Relaxed point defects in ScHf6TiN10 (Cm)

Each is one defect in a periodic cell, named by the atoms that it adds and removes. Nearby atoms may have rearranged, and its site needn't be the most stable one. Unless it was free, the lattice is the bulk crystal's, which may come from another functional.

One interstitial He atom (HeHf30N50Sc5Ti5), relaxed in r2SCAN with the lattice free:
91
Lattice="-5.1642 -7.729 -0.0054 5.1643 -7.729 0.0054 -4.8842 -0.0003 13.2539" pbc="T T T"
N 0.059 -1.547 0.04
Hf -1.37 -3.116 0.745
Hf -1.34 -12.364 0.762
Hf -1.306 -9.276 0.754
Hf 3.794 -7.706 0.751
Hf -1.34 -6.188 0.762
N -2.788 -10.828 1.179
N 2.384 -9.276 1.201
N -2.788 -7.724 1.179
N 2.376 -6.174 1.211
N -2.789 -4.649 1.206
Sc -4.106 -9.276 1.975
Sc 1.186 -10.827 2.471
Sc 1.186 -7.725 2.471
Sc -3.947 -6.203 2.541
Sc 1.218 -4.619 2.547
N -0.3 -12.376 2.621
N -0.313 -9.276 2.627
N -5.503 -7.692 2.594
N -0.3 -6.176 2.621
N -0.339 -3.131 2.6
He -4.22 -9.276 3.794
N -2.738 -10.889 4.133
N 2.393 -9.276 4.066
N -2.738 -7.663 4.133
N 2.396 -6.192 4.081
N -2.768 -4.631 4.075
Hf -1.298 -12.379 4.382
Hf -1.368 -9.276 4.353
Hf -6.495 -7.727 4.359
Hf -1.298 -6.174 4.382
Hf -1.331 -3.096 4.365
N -0.09 -10.822 5.443
N -0.09 -7.731 5.443
N -5.251 -6.192 5.443
N -0.087 -4.631 5.449
N -5.31 -9.276 5.548
Hf -3.76 -10.838 5.942
Hf 1.383 -9.276 5.897
Hf -3.76 -7.714 5.942
Hf 1.409 -6.192 5.926
Hf -3.755 -4.632 5.921
N -2.425 -12.375 6.748
N -2.423 -9.276 6.724
N -7.601 -7.731 6.718
N -2.425 -6.177 6.748
N -2.436 -3.092 6.723
Ti -1.082 -10.822 7.437
Ti -6.248 -9.276 7.397
Ti -1.082 -7.731 7.437
Ti -6.241 -6.177 7.443
Ti -1.077 -4.647 7.449
N -4.84 -10.833 7.995
N 0.323 -9.276 7.971
N -4.84 -7.719 7.995
N 0.331 -6.182 7.974
N -4.834 -4.641 7.969
Hf -3.576 -9.276 8.843
Hf 1.606 -7.739 8.842
Hf -3.559 -3.085 8.836
Hf -3.546 -12.372 8.855
Hf -3.546 -6.18 8.855
N -2.001 -10.816 9.22
N -7.18 -9.276 9.224
N -2.001 -7.736 9.22
N -7.162 -6.194 9.221
N -1.997 -4.629 9.226
N -4.569 -12.36 10.615
Hf -6.08 -10.816 10.647
N -4.575 -9.276 10.614
Hf -0.953 -9.276 10.632
N 0.583 -7.754 10.612
Hf -6.08 -7.736 10.648
N -4.569 -6.192 10.615
N -4.581 -3.07 10.607
Hf -0.891 -6.184 10.737
Hf -6.056 -4.64 10.732
N -2.045 -10.812 11.93
N -7.199 -9.276 11.913
N -2.045 -7.74 11.93
N -7.214 -6.194 11.925
N -2.05 -4.629 11.93
Hf -3.517 -12.363 12.51
Hf -3.494 -9.276 12.514
Hf -8.651 -7.711 12.46
Hf -3.517 -6.189 12.51
Hf -3.487 -3.112 12.465
N -4.921 -13.911 13.104
N -4.921 -4.641 13.104
N -4.869 -10.824 13.22
N -4.869 -7.728 13.22
